Relaxed crystal structures

CaGeN (P-3m1), relaxed in r2SCAN:
{"group": "P-3m1", "cell": {"a": 4.188, "c": 7.224}, "sites": [["Ca", "2d", "1/3", "2/3", 0.1529], ["Ge", "2d", "1/3", "2/3", 0.5702], ["N", "2d", "1/3", "2/3", 0.8245]]}
